Relaxed structures from a DFT study of gaseous ZrCl3(NH2); name: amidotrichlorozirconium

They can include metastable forms and fragments. An ion may have rearranged or come apart. Learned potentials proposed many of the starting structures.

The neutral form of ZrCl3(NH2) (3 Cl, 2 H, 1 N and 1 Zr atoms, singlet), relaxed in ωB97X-D3(BJ):
7
pbc="F F F"
Zr 0.491 -0.003 -0.52
Cl 0.917 -2.23 -1.071
Cl -0.326 1.289 -2.282
Cl 2.441 0.974 0.327
N -0.905 -0.01 0.901
H -1.044 -0.751 1.576
H -1.574 0.731 1.068

The cation of ZrCl3(NH2) (3 Cl, 2 H, 1 N and 1 Zr atoms, charge +1, doublet), relaxed in ωB97X-D3(BJ):
7
pbc="F F F"
Zr -0.158 -0.558 -0.729
Cl -0.502 -2.541 0.333
Cl -2.005 0.345 -1.702
Cl 1.762 -0.429 -1.943
N 0.234 0.824 1.036
H -0.482 1.34 1.557
H 1.151 1.019 1.449

The anion of ZrCl3(NH2) (3 Cl, 2 H, 1 N and 1 Zr atoms, charge -1, doublet), relaxed in ωB97X-D3(BJ):
7
pbc="F F F"
Zr 0.486 -0.057 -0.518
Cl 1.305 -2.184 -1.413
Cl -0.652 0.938 -2.453
Cl 2.471 0.851 0.611
N -0.933 0.102 0.974
H -1.482 -0.633 1.397
H -1.195 0.983 1.403
